Relaxed point defects in LiPCa (P4/nmm)

Each is one defect in a periodic cell, named by the atoms that it adds and removes. Nearby atoms may have rearranged, and its site needn't be the most stable one. Unless it was free, the lattice is the bulk crystal's, which may come from another functional.

Ca in place of one P atom (Ca17Li16P15, charge -2, atomic moments summing to 0.3 μB), loosely relaxed in r2SCAN:
48
Lattice="0 8.2824 -6.7167 8.2824 0 -6.7167 -8.2824 0 -6.7167" pbc="T T T"
Ca -1.153 7.149 -17.843
Ca 1.076 5.283 -15.754
P -1.045 3.112 -15.072
P -5.168 7.233 -15.102
P -1.073 7.217 -14.855
P 3.131 7.224 -14.838
Li 1.081 3.25 -13.667
Li -5.199 5.231 -13.451
Li 5.21 7.233 -13.451
Li -3.061 3.084 -13.443
Li -1.009 5.13 -13.448
Li 3.116 5.135 -13.444
Li 1.028 7.19 -13.399
Li -3.163 7.268 -13.445
P 1.042 5.111 -11.911
P -3.089 5.172 -11.922
P 5.191 5.189 -11.856
Ca 1.222 1.03 -11.69
Ca -5.148 3.153 -11.268
Ca -1.054 7.227 -11.276
Ca 3.091 7.245 -11.276
Ca -1.157 3.199 -11.104
Ca 3.261 3.307 -11.082
Ca -5.009 7.026 -11.046
Ca -2.995 1.06 -9.054
Ca 5.073 1.034 -9.014
Ca 1.027 5.082 -9.033
Ca -3.127 5.152 -8.949
Ca 5.175 5.18 -8.851
Ca 1.023 1.039 -8.655
P -5.149 3.138 -8.385
P -1.089 7.199 -8.394
P -1.069 3.132 -8.143
P 3.131 3.138 -8.134
Li -5.015 1.065 -7.007
Li 0.988 7.115 -6.974
Li 7.128 0.982 -6.922
Li -1.125 1.038 -6.678
Li 3.147 1.045 -6.675
Li -3.159 3.109 -6.728
Li 1.029 3.174 -6.68
Li -1.054 5.216 -6.742
P -3.253 1.036 -5.189
P 5.216 1.016 -5.209
P 1.015 1.055 -5.222
P 1.012 5.269 -5.217
Ca -1.046 3.103 -4.54
Ca 1.016 1.031 -2.309

Ca in place of one Li atom (Ca17Li15P16, charge +1), loosely relaxed in r2SCAN:
48
Lattice="0 8.2824 -6.7167 8.2824 0 -6.7167 -8.2824 0 -6.7167" pbc="T T T"
Ca -1.048 7.22 -17.916
Ca 1.014 5.19 -15.66
P -1.021 3.103 -14.984
P -1.043 7.245 -14.984
P 3.111 7.233 -14.943
Li -1.011 1.03 -13.431
Li -3.088 3.117 -13.435
Li 0.983 3.158 -13.433
Li -5.175 5.193 -13.437
Li -1.031 5.174 -13.435
Li 3.113 5.155 -13.437
Li -3.047 7.189 -13.435
Li 1.026 7.231 -13.435
Li 5.198 7.227 -13.435
P -3.102 5.186 -11.885
P 1.038 5.165 -11.884
P 5.182 5.164 -11.878
P 0.966 1.031 -11.767
Ca -5.17 3.107 -11.283
Ca 3.114 7.241 -11.285
Ca -1.048 3.125 -11.208
Ca -1.018 7.221 -11.21
Ca 3.115 3.2 -11.078
Ca -5.177 7.146 -11.076
Ca -3.006 1.039 -9.076
Ca -3.077 5.191 -8.953
Ca 1.013 5.155 -8.951
Ca 1.035 1.033 -8.87
Ca 5.184 1.031 -8.868
Ca 5.205 5.158 -8.944
P -5.169 3.179 -8.385
P 3.107 7.167 -8.387
P -1.04 3.106 -8.273
P -1.021 7.242 -8.275
P 3.109 3.115 -8.227
Ca -5.173 1.032 -6.72
Li -1.05 1.036 -6.715
Li 3.11 1.033 -6.719
Li 1.023 3.12 -6.717
Li -3.045 3.16 -6.718
Li -1.031 5.174 -6.717
Li 0.981 7.186 -6.718
P 1.028 1.033 -5.209
P 5.191 1.032 -5.21
P 1.036 5.184 -5.161
P -3.028 1.036 -5.05
Ca -1.013 3.13 -4.483
Ca 0.943 1.029 -2.356

P in place of one Li atom (Ca32Li31P33, charge +4), relaxed in r2SCAN:
96
Lattice="0 0 -13.4335 8.2824 8.2824 -6.7167 8.2824 -8.2824 -6.7167" pbc="T T T"
Ca 13.485 1.035 -22.376
P 11.388 -1.107 -21.712
P 11.389 3.176 -21.711
Li 9.241 -5.1 -20.15
Li 9.316 -1.018 -20.152
Li 13.462 -1.019 -20.153
Li 11.389 1.035 -20.161
Li 9.316 3.089 -20.153
Li 13.462 3.088 -20.153
Li 9.241 7.169 -20.15
Li 11.389 -3.07 -20.11
Li 11.389 5.139 -20.11
P 9.304 -3.108 -18.615
P 9.313 1.037 -18.615
P 13.465 1.035 -18.615
P 9.303 5.179 -18.615
Ca 7.189 -5.086 -17.939
Ca 11.389 -5.019 -17.879
Ca 7.259 -1.03 -17.936
Ca 11.389 -1.002 -17.926
Ca 15.52 -1.029 -17.937
Ca 7.258 3.099 -17.936
Ca 11.39 3.072 -17.927
Ca 7.187 7.158 -17.939
Ca 5.335 1.035 -15.705
Ca 9.352 1.034 -15.657
Ca 13.425 1.036 -15.658
Ca 5.267 -3.166 -15.644
Ca 9.324 -3.095 -15.648
Ca 13.453 -3.096 -15.648
Ca 5.266 5.237 -15.645
Ca 9.324 5.166 -15.647
P 7.277 -5.193 -15.02
P 7.245 -1.051 -14.969
P 11.389 -1.041 -14.968
P 7.246 3.121 -14.968
P 11.388 3.11 -14.969
P 7.277 7.261 -15.019
P 3.106 -0.772 -14.733
P 3.107 2.84 -14.733
Li 7.284 1.035 -13.474
Li 15.493 1.035 -13.474
Li 7.254 -7.248 -13.442
Li 9.32 -5.178 -13.433
Li 7.286 -3.145 -13.433
Li 11.389 -3.113 -13.425
Li 5.255 -1.113 -13.433
Li 9.335 -1.038 -13.431
Li 13.443 -1.038 -13.431
P 3.107 1.035 -13.433
Li 11.389 1.035 -13.423
Li 9.335 3.108 -13.431
Li 13.442 3.108 -13.431
Li 5.255 3.183 -13.434
Li 7.286 5.215 -13.433
P 1.301 1.035 -12.134
P 4.913 1.035 -12.134
P 5.192 -3.104 -11.898
P 9.248 1.035 -11.872
P 13.53 1.036 -11.872
P 5.193 5.174 -11.898
P 9.334 -3.135 -11.847
P 9.334 5.206 -11.847
Ca 7.237 -5.183 -11.218
Ca 3.107 -1.194 -11.161
Ca 7.307 -1.125 -11.223
Ca 11.39 -1.062 -11.207
Ca 11.388 3.132 -11.207
Ca 7.309 3.194 -11.222
Ca 9.16 -7.247 -8.989
Ca 5.171 -3.118 -8.931
Ca 9.228 -3.047 -8.927
Ca 1.077 1.034 -8.917
Ca 5.135 1.035 -8.917
Ca 9.292 1.036 -8.943
Ca 9.23 5.115 -8.928
P 7.25 -5.162 -8.252
P 3.107 -1.028 -8.269
P 7.219 -1.02 -8.303
P 3.106 3.096 -8.27
P 7.219 3.09 -8.303
P 7.25 7.23 -8.252
Li 3.106 -3.1 -6.708
Li 7.209 -3.068 -6.717
Li 1.037 -1.035 -6.717
Li 5.176 -1.035 -6.717
Li 3.107 1.035 -6.717
Li 7.241 1.035 -6.725
Li 5.176 3.104 -6.717
Li 7.209 5.137 -6.717
P 1.045 1.035 -5.164
P 5.169 1.036 -5.164
P 5.162 -3.077 -5.131
P 5.163 5.148 -5.131
Ca 3.107 -0.994 -4.516
Ca 3.108 3.064 -4.516

P in place of one Li atom (Ca32Li31P33, charge +3, atomic moments summing to 0.4 μB), relaxed in r2SCAN:
96
Lattice="0 0 -13.4335 8.2824 8.2824 -6.7167 8.2824 -8.2824 -6.7167" pbc="T T T"
Ca 13.473 1.034 -22.378
P 11.387 -1.088 -21.706
P 11.388 3.155 -21.705
Li 9.316 -1.024 -20.152
Li 13.46 -1.023 -20.153
Li 11.388 1.034 -20.156
Li 9.316 3.092 -20.152
Li 13.46 3.091 -20.153
Li 9.256 -5.117 -20.15
Li 11.387 -3.08 -20.122
Li 11.388 5.147 -20.121
Li 9.256 7.186 -20.149
P 9.308 -3.111 -18.61
P 9.316 1.035 -18.61
P 13.461 1.035 -18.611
P 9.308 5.18 -18.61
Ca 7.201 -5.114 -17.935
Ca 11.391 -5.043 -17.883
Ca 7.257 -1.031 -17.936
Ca 11.388 -1.013 -17.925
Ca 15.519 -1.032 -17.937
Ca 7.257 3.099 -17.936
Ca 11.388 3.081 -17.925
Ca 7.201 7.183 -17.935
Ca 5.318 1.034 -15.701
Ca 9.342 1.034 -15.657
Ca 13.433 1.033 -15.658
Ca 5.241 -3.153 -15.646
Ca 9.324 -3.099 -15.647
Ca 13.453 -3.098 -15.647
Ca 5.241 5.221 -15.646
Ca 9.324 5.166 -15.648
P 7.268 -5.189 -15.007
P 7.244 -1.047 -14.973
P 11.388 -1.04 -14.973
P 7.245 3.114 -14.973
P 11.388 3.107 -14.973
P 7.268 7.256 -15.007
P 3.103 -0.855 -14.812
P 3.103 2.925 -14.814
Li 7.276 1.034 -13.457
Li 15.498 1.034 -13.461
Li 7.252 -7.248 -13.44
Li 9.321 -5.181 -13.433
Li 7.275 -3.134 -13.432
Li 11.388 -3.112 -13.426
Li 5.239 -1.093 -13.431
Li 9.331 -1.038 -13.429
Li 13.445 -1.038 -13.43
P 3.102 1.034 -13.437
Li 11.389 1.034 -13.425
Li 9.331 3.106 -13.429
Li 13.445 3.107 -13.43
Li 5.238 3.161 -13.431
Li 7.276 5.202 -13.432
P 1.207 1.035 -12.054
P 5.017 1.034 -12.039
P 5.186 -3.104 -11.894
P 9.328 -3.127 -11.859
P 9.272 1.035 -11.876
P 13.509 1.036 -11.876
P 5.187 5.173 -11.895
P 9.328 5.197 -11.857
Ca 7.237 -5.181 -11.22
Ca 3.109 -1.171 -11.166
Ca 7.291 -1.096 -11.217
Ca 11.388 -1.051 -11.203
Ca 11.388 3.12 -11.202
Ca 7.291 3.164 -11.218
Ca 9.174 -7.248 -8.986
Ca 5.171 -3.116 -8.931
Ca 9.252 -3.061 -8.932
Ca 1.066 1.033 -8.926
Ca 5.147 1.033 -8.927
Ca 9.303 1.034 -8.944
Ca 9.252 5.129 -8.931
P 7.248 -5.168 -8.256
P 3.106 -1.031 -8.27
P 7.226 -1.027 -8.288
P 3.106 3.097 -8.27
P 7.226 3.094 -8.289
P 7.248 7.235 -8.256
Li 3.106 -3.102 -6.709
Li 7.219 -3.079 -6.716
Li 1.038 -1.034 -6.716
Li 5.174 -1.033 -6.716
Li 3.106 1.034 -6.717
Li 7.242 1.034 -6.723
Li 5.174 3.101 -6.716
Li 7.219 5.148 -6.716
P 1.042 1.035 -5.164
P 5.17 1.034 -5.161
P 5.166 -3.085 -5.14
P 5.166 5.155 -5.141
Ca 3.106 -1.005 -4.508
Ca 3.105 3.074 -4.508

One interstitial Li atom (Ca32Li33P32, charge +1), relaxed in r2SCAN:
97
Lattice="0 0 -13.4335 8.2824 8.2824 -6.7167 8.2824 -8.2824 -6.7167" pbc="T T T"
Ca 13.448 -3.114 -22.372
Ca 13.424 1.035 -22.393
P 15.492 -1.053 -21.686
P 11.389 -1.029 -21.717
P 11.389 3.1 -21.718
Li 11.389 -3.035 -20.202
Li 11.389 5.106 -20.202
Li 9.312 -5.18 -20.144
Li 9.332 -1.021 -20.148
Li 13.447 -1.021 -20.149
Li 11.389 1.036 -20.149
Li 15.46 1.036 -20.096
Li 9.332 3.093 -20.148
Li 13.446 3.093 -20.149
P 9.3 -3.065 -18.613
P 13.478 -3.066 -18.612
P 9.325 1.037 -18.579
P 13.453 1.036 -18.58
P 9.3 5.138 -18.613
Ca 11.388 -4.936 -18.043
Ca 7.246 -5.163 -17.926
Ca 7.238 -1.022 -17.925
Ca 11.389 -0.998 -17.904
Ca 15.539 -1.022 -17.925
Ca 7.238 3.095 -17.925
Ca 11.389 3.071 -17.904
Ca 7.246 7.235 -17.925
Ca 5.166 -3.097 -15.655
Ca 9.307 -3.104 -15.655
Ca 5.172 1.035 -15.667
Ca 9.306 5.175 -15.655
Ca 9.313 1.035 -15.637
Ca 13.465 1.036 -15.638
Ca 9.08 -7.247 -15.539
P 7.209 -5.159 -14.968
P 11.389 -1.051 -14.966
P 7.235 -1.03 -14.967
P 7.235 3.1 -14.967
P 11.389 3.122 -14.965
P 3.107 -1.029 -14.949
P 3.107 3.099 -14.949
Li 11.389 -3.127 -13.45
Li 9.323 -5.169 -13.437
Li 7.243 -3.111 -13.432
Li 1.029 -1.03 -13.427
Li 5.184 -1.031 -13.427
Li 9.313 -1.04 -13.432
Li 13.465 -1.04 -13.432
Li 3.106 1.036 -13.363
Li 7.226 1.036 -13.414
Li 11.389 1.036 -13.432
Li 5.184 3.102 -13.427
Li 9.313 3.112 -13.432
Li 7.242 5.183 -13.432
P 5.196 -3.145 -11.896
P 9.325 -3.118 -11.897
P 9.302 1.037 -11.899
P 13.475 1.037 -11.898
P 9.325 5.191 -11.896
P 1.095 1.036 -11.758
P 5.118 1.035 -11.758
Ca 3.107 -1.275 -11.326
Ca 7.257 -5.188 -11.208
Ca 7.25 -1.047 -11.209
Ca 11.389 -1.039 -11.226
Ca 7.249 3.119 -11.208
Ca 11.389 3.112 -11.226
Li 3.107 1.035 -10.077
Ca 9.354 1.036 -8.96
Ca 5.19 -3.108 -8.938
Ca 9.331 -3.115 -8.938
Ca 5.19 5.178 -8.938
Ca 9.331 5.185 -8.938
Ca 5.417 1.035 -8.821
P 3.108 -0.976 -8.389
P 3.107 3.046 -8.389
P 7.287 -1.053 -8.251
P 7.287 3.124 -8.25
P 7.26 7.252 -8.25
P 7.261 -5.182 -8.25
Li 3.107 1.036 -6.783
Li 7.269 -7.247 -6.697
Li 5.183 -5.17 -6.715
Li 3.107 -3.083 -6.733
Li 7.253 -3.1 -6.715
Li 1.041 -1.042 -6.72
Li 5.173 -1.042 -6.72
Li 7.319 1.036 -6.662
Li 5.173 3.114 -6.72
Li 7.253 5.171 -6.715
P 5.172 -3.092 -5.18
P 1.042 1.036 -5.199
P 5.17 1.036 -5.199
P 5.172 5.165 -5.18
Ca 3.107 -1.028 -4.48
Ca 3.106 3.101 -4.48
Ca 1.042 1.036 -2.233

One P vacancy (Ca32Li32P31, charge +2, atomic moments summing to 0.2 μB), relaxed in r2SCAN:
95
Lattice="0 0 -13.4335 8.2824 8.2824 -6.7167 8.2824 -8.2824 -6.7167" pbc="T T T"
Ca 13.457 1.035 -22.355
P 11.387 -1.043 -21.694
P 11.388 3.113 -21.693
Li 9.318 -5.053 -20.231
Li 11.387 -3.091 -20.155
Li 9.318 -1.038 -20.155
Li 9.318 3.108 -20.155
Li 11.387 5.162 -20.155
Li 9.318 7.124 -20.231
Li 13.457 -1.028 -20.149
Li 11.385 1.035 -20.148
Li 15.497 1.035 -20.13
Li 13.457 3.099 -20.149
P 9.318 -3.177 -18.579
P 9.318 1.036 -18.595
P 13.459 1.036 -18.599
P 9.319 5.249 -18.578
Ca 7.12 -5.049 -17.897
Ca 7.244 -1.025 -17.924
Ca 11.392 -1.025 -17.923
Ca 7.244 3.096 -17.924
Ca 11.392 3.096 -17.924
Ca 7.12 7.12 -17.897
Ca 5.215 1.035 -15.687
Ca 13.42 1.035 -15.686
Ca 5.162 -3.092 -15.625
Ca 9.318 -3.105 -15.638
Ca 9.318 1.035 -15.649
Ca 5.162 5.162 -15.626
Ca 9.317 5.175 -15.638
P 7.251 -5.181 -14.991
P 7.24 -1.036 -14.977
P 11.396 -1.035 -14.976
P 7.239 3.104 -14.977
P 11.395 3.105 -14.977
P 7.251 7.25 -14.991
P 3.085 -1.015 -14.943
P 3.085 3.084 -14.943
Li 3.229 1.035 -13.514
Li 15.406 1.036 -13.514
Li 9.318 -5.144 -13.413
Li 7.254 -3.104 -13.432
Li 11.381 -3.104 -13.432
Li 5.192 -1.033 -13.438
Li 9.318 -1.032 -13.432
Li 13.444 -1.033 -13.438
Li 7.245 1.035 -13.439
Li 11.391 1.036 -13.438
Li 5.191 3.104 -13.438
Li 9.318 3.103 -13.432
Li 13.444 3.105 -13.438
Li 7.254 5.174 -13.432
Li 11.382 5.175 -13.432
Li 9.318 7.215 -13.413
P 5.195 -3.123 -11.878
P 9.318 -3.104 -11.882
P 5.105 1.036 -11.862
P 9.318 1.036 -11.878
P 13.531 1.037 -11.862
P 5.194 5.195 -11.877
P 9.318 5.177 -11.882
Ca 7.253 -5.181 -11.213
Ca 3.233 -1.162 -11.18
Ca 7.258 -1.038 -11.207
Ca 11.378 -1.038 -11.207
Ca 7.257 3.11 -11.207
Ca 11.378 3.11 -11.207
Ca 3.233 3.233 -11.18
Ca 7.252 7.252 -11.213
Ca 9.318 -3.068 -8.97
Ca 9.317 5.138 -8.97
Ca 5.19 -3.12 -8.91
Ca 5.178 1.035 -8.921
Ca 9.317 1.035 -8.932
Ca 5.191 5.191 -8.908
Ca 1.035 1.035 -8.771
P 3.102 -1.032 -8.273
P 7.247 -1.043 -8.26
P 3.102 3.102 -8.274
P 7.248 3.113 -8.26
P 7.268 -5.198 -8.226
P 7.268 7.268 -8.224
Li 7.249 -3.091 -6.721
Li 5.178 -1.028 -6.716
Li 3.138 1.035 -6.696
Li 7.251 1.035 -6.715
Li 5.179 3.099 -6.716
Li 7.249 5.162 -6.721
P 5.159 -3.087 -5.16
P 1.035 1.036 -5.213
P 5.177 1.036 -5.166
P 5.159 5.159 -5.16
Ca 3.101 -1.03 -4.497
Ca 3.101 3.101 -4.497
Ca 1.035 1.035 -2.293

One Li vacancy (Ca32Li31P32, charge -1), relaxed in r2SCAN:
95
Lattice="0 0 -13.4335 8.2824 8.2824 -6.7167 8.2824 -8.2824 -6.7167" pbc="T T T"
Ca 15.525 -1.032 -24.648
Ca 13.455 -3.1 -22.369
Ca 13.46 1.035 -22.365
P 11.387 -5.092 -21.731
P 11.389 -1.013 -21.692
P 15.529 -1.031 -21.69
P 11.388 3.082 -21.692
Li 11.389 -3.089 -20.156
Li 11.388 5.161 -20.156
Li 9.314 7.241 -20.15
Li 9.313 -5.171 -20.15
Li 9.311 -1.033 -20.142
Li 13.466 -1.033 -20.143
Li 11.389 1.035 -20.139
Li 9.311 3.104 -20.143
P 9.235 -7.246 -18.569
P 9.316 -3.103 -18.606
P 9.314 1.036 -18.593
P 13.464 1.036 -18.593
P 9.316 5.175 -18.607
Ca 7.242 -5.18 -17.931
Ca 7.221 -1.024 -17.907
Ca 11.389 -1.046 -17.931
Ca 7.221 3.095 -17.908
Ca 11.389 3.117 -17.931
Ca 9.313 -7.247 -15.67
Ca 5.172 -3.112 -15.652
Ca 9.328 -3.132 -15.675
Ca 9.307 1.035 -15.652
Ca 13.469 1.036 -15.652
Ca 9.329 5.203 -15.675
Ca 5.062 1.035 -15.513
P 7.246 -5.181 -14.973
P 3.104 -1.119 -15.014
P 7.248 -1.038 -14.976
P 11.388 -1.04 -14.99
P 7.249 3.107 -14.976
P 11.388 3.11 -14.989
Li 7.258 -7.247 -13.423
Li 5.183 -5.178 -13.426
Li 9.327 -5.185 -13.433
Li 7.251 -3.11 -13.433
Li 11.389 -3.117 -13.443
Li 5.181 -1.04 -13.433
Li 9.32 -1.041 -13.44
Li 13.457 -1.042 -13.44
Li 7.263 1.036 -13.426
Li 11.389 1.035 -13.443
Li 15.513 1.035 -13.427
Li 5.181 3.111 -13.433
Li 9.32 3.112 -13.44
Li 7.252 5.181 -13.433
P 5.18 -3.107 -11.89
P 9.323 -3.105 -11.893
P 13.455 -3.105 -11.893
P 5.26 1.038 -11.852
P 9.341 1.036 -11.891
P 13.437 1.036 -11.891
P 5.18 5.179 -11.89
P 9.323 5.177 -11.893
Ca 3.106 -0.921 -11.353
Ca 3.107 2.992 -11.352
Ca 7.274 -5.187 -11.191
Ca 11.389 -5.172 -11.195
Ca 7.253 -1.031 -11.214
Ca 11.389 -1.037 -11.218
Ca 7.253 3.103 -11.214
Ca 11.389 3.107 -11.218
Ca 7.274 7.258 -11.191
Ca 5.165 -3.079 -8.958
Ca 5.18 1.035 -8.953
Ca 5.165 5.15 -8.958
Ca 9.321 -3.099 -8.935
Ca 9.316 1.035 -8.931
Ca 9.321 5.17 -8.936
P 7.245 -5.174 -8.259
P 3.106 -1.026 -8.297
P 7.247 -1.031 -8.256
P 3.105 3.096 -8.296
P 7.247 3.1 -8.256
P 7.245 7.244 -8.259
Li 5.175 -5.17 -6.723
Li 3.107 -3.095 -6.727
Li 7.244 -3.102 -6.716
Li 1.045 -1.026 -6.716
Li 5.168 -1.026 -6.716
Li 3.106 1.035 -6.716
Li 7.237 1.035 -6.706
Li 5.167 3.097 -6.716
Li 7.243 5.172 -6.716
P 5.173 -3.106 -5.176
P 1.045 1.036 -5.135
P 5.168 1.036 -5.135
Ca 3.107 -1.039 -4.479
Ca 1.149 1.036 -2.08

Li in place of one Ca atom (Ca31Li33P32, charge -1), relaxed in r2SCAN:
96
Lattice="0 0 -13.4335 8.2824 8.2824 -6.7167 8.2824 -8.2824 -6.7167" pbc="T T T"
Ca 13.475 1.035 -22.354
P 11.378 -1.039 -21.7
P 11.379 3.107 -21.7
Li 9.317 -5.181 -20.151
Li 9.317 -1.044 -20.153
Li 13.459 -1.041 -20.157
Li 11.387 1.035 -20.151
Li 9.317 3.115 -20.153
Li 11.385 -3.126 -20.143
P 9.317 -7.246 -18.618
P 9.317 -3.108 -18.592
P 9.318 1.036 -18.601
P 13.46 1.036 -18.618
P 9.318 5.18 -18.591
Ca 7.287 -5.217 -17.876
Ca 7.24 -1.041 -17.934
Ca 11.394 -1.042 -17.934
Ca 7.241 3.113 -17.934
Ca 11.394 3.113 -17.934
Ca 7.288 7.288 -17.874
Li 9.307 -7.238 -15.849
Ca 5.177 -3.108 -15.659
Ca 5.167 1.035 -15.67
Ca 9.317 1.035 -15.651
Ca 13.467 1.035 -15.67
Ca 5.177 5.177 -15.659
Ca 9.317 -3.124 -15.638
Ca 9.317 5.194 -15.637
P 7.223 -5.153 -14.98
P 3.105 -1.036 -15.006
P 7.245 -1.028 -14.983
P 11.391 -1.027 -14.984
P 3.105 3.105 -15.005
P 7.244 3.096 -14.983
P 11.389 3.096 -14.984
P 7.221 7.221 -14.978
Li 7.348 -7.247 -13.549
Li 9.317 -5.277 -13.549
Li 5.177 -5.171 -13.44
Li 3.102 -3.086 -13.426
Li 7.241 -3.107 -13.44
Li 11.394 -3.107 -13.44
Li 1.035 -1.031 -13.434
Li 5.156 -1.032 -13.426
Li 9.317 -1.034 -13.434
Li 13.478 -1.032 -13.427
Li 3.101 1.035 -13.433
Li 7.238 1.035 -13.436
Li 11.396 1.035 -13.436
Li 5.156 3.102 -13.426
Li 9.317 3.104 -13.434
Li 7.24 5.177 -13.44
P 5.166 -3.095 -11.882
P 9.318 -3.106 -11.901
P 5.173 1.035 -11.874
P 9.317 1.036 -11.884
P 13.461 1.036 -11.875
P 5.166 5.167 -11.881
P 9.317 5.178 -11.902
Ca 7.259 -5.189 -11.259
Ca 7.26 7.26 -11.26
Ca 3.063 -0.993 -11.155
Ca 7.24 -1.042 -11.217
Ca 11.395 -1.042 -11.217
Ca 3.064 3.065 -11.157
Ca 7.24 3.112 -11.217
Ca 11.394 3.112 -11.217
Ca 9.317 -3.115 -8.953
Ca 9.317 5.186 -8.954
Ca 5.175 -3.105 -8.942
Ca 5.158 1.035 -8.92
Ca 9.317 1.035 -8.934
Ca 5.175 5.175 -8.942
P 7.246 -5.177 -8.288
P 3.131 -1.062 -8.26
P 7.255 -1.038 -8.267
P 3.13 3.131 -8.262
P 7.255 3.108 -8.267
P 7.246 7.246 -8.289
Li 1.035 -0.933 -6.834
Li 3.002 1.035 -6.835
Li 7.251 -7.247 -6.717
Li 5.195 -5.18 -6.71
Li 3.111 -3.106 -6.723
Li 7.25 -3.125 -6.71
Li 5.175 -1.041 -6.723
Li 7.248 1.036 -6.717
Li 5.175 3.112 -6.723
Li 7.25 5.196 -6.71
P 5.186 -3.115 -5.165
P 5.176 1.036 -5.184
P 5.186 5.187 -5.165
P 1.035 1.036 -5.135
Ca 3.092 -1.022 -4.543
Ca 3.093 3.093 -4.543
Ca 1.035 1.035 -2.222

One Ca vacancy (Ca31Li32P32, charge -2), relaxed in r2SCAN:
95
Lattice="0 0 -13.4335 8.2824 8.2824 -6.7167 8.2824 -8.2824 -6.7167" pbc="T T T"
Ca 13.456 1.036 -22.307
P 11.359 -1.045 -21.698
P 11.359 3.114 -21.698
Li 9.318 -5.181 -20.196
Li 9.318 -1.064 -20.153
Li 13.424 -1.074 -20.157
Li 9.318 3.134 -20.154
Li 11.372 -3.16 -20.136
Li 11.366 1.035 -20.144
P 9.318 -3.128 -18.564
P 9.318 1.036 -18.597
P 13.435 1.036 -18.644
P 9.318 5.2 -18.564
Ca 7.247 -1.053 -17.927
Ca 11.388 -1.053 -17.927
Ca 7.248 3.124 -17.927
Ca 11.388 3.124 -17.927
Ca 7.35 -5.278 -17.803
Ca 7.349 7.35 -17.804
Ca 5.162 -3.091 -15.673
Ca 5.161 1.035 -15.717
Ca 9.317 1.035 -15.655
Ca 13.474 1.036 -15.717
Ca 5.162 5.162 -15.674
Ca 9.317 -3.102 -15.591
Ca 9.318 5.173 -15.591
P 3.108 -1.038 -15.063
P 3.108 3.108 -15.063
P 7.238 -1.006 -14.98
P 11.396 -1.006 -14.981
P 7.238 3.076 -14.981
P 11.396 3.076 -14.981
P 7.151 -5.08 -14.932
P 7.152 7.151 -14.934
Li 7.425 -7.247 -13.683
Li 9.317 -5.346 -13.677
Li 1.036 -1.03 -13.479
Li 3.101 1.035 -13.479
Li 5.141 -5.137 -13.439
Li 3.089 -3.051 -13.419
Li 7.207 -3.07 -13.439
Li 11.427 -3.07 -13.439
Li 5.122 -1.018 -13.419
Li 9.317 -1.012 -13.426
Li 13.513 -1.018 -13.419
Li 7.219 1.036 -13.436
Li 11.416 1.036 -13.437
Li 5.122 3.09 -13.419
Li 9.317 3.084 -13.427
Li 7.208 5.141 -13.44
P 1.036 1.036 -12.092
P 5.142 -3.071 -11.877
P 9.317 -3.082 -11.927
P 9.318 1.036 -11.88
P 5.143 5.143 -11.877
P 9.317 5.155 -11.927
P 5.154 1.036 -11.847
P 13.482 1.037 -11.847
Ca 7.263 -5.193 -11.34
Ca 7.263 7.264 -11.339
Ca 7.229 -1.035 -11.21
Ca 11.406 -1.034 -11.21
Ca 7.229 3.106 -11.21
Ca 11.406 3.106 -11.21
Ca 3.004 -0.933 -11.087
Ca 3.004 3.004 -11.086
Ca 5.191 -3.121 -8.957
Ca 9.318 -3.122 -9
Ca 5.19 5.191 -8.956
Ca 9.318 5.193 -9
Ca 5.18 1.035 -8.873
Ca 9.318 1.035 -8.939
P 7.244 -5.174 -8.346
P 7.277 -1.045 -8.264
P 7.276 3.114 -8.264
P 7.244 7.244 -8.347
P 3.202 -1.132 -8.215
P 3.201 3.201 -8.215
Li 1.035 -0.866 -6.96
Li 2.927 1.035 -6.967
Li 7.252 -7.247 -6.763
Li 5.231 -5.193 -6.702
Li 7.264 -3.161 -6.702
Li 3.145 -3.142 -6.723
Li 5.212 -1.075 -6.722
Li 7.27 1.035 -6.71
Li 5.212 3.145 -6.723
Li 7.264 5.231 -6.702
P 5.21 -3.14 -5.16
P 1.036 1.036 -5.182
P 5.2 1.036 -5.209
P 5.211 5.212 -5.161
Ca 3.09 -1.018 -4.623
Ca 3.09 3.089 -4.623
Ca 1.035 1.035 -2.237
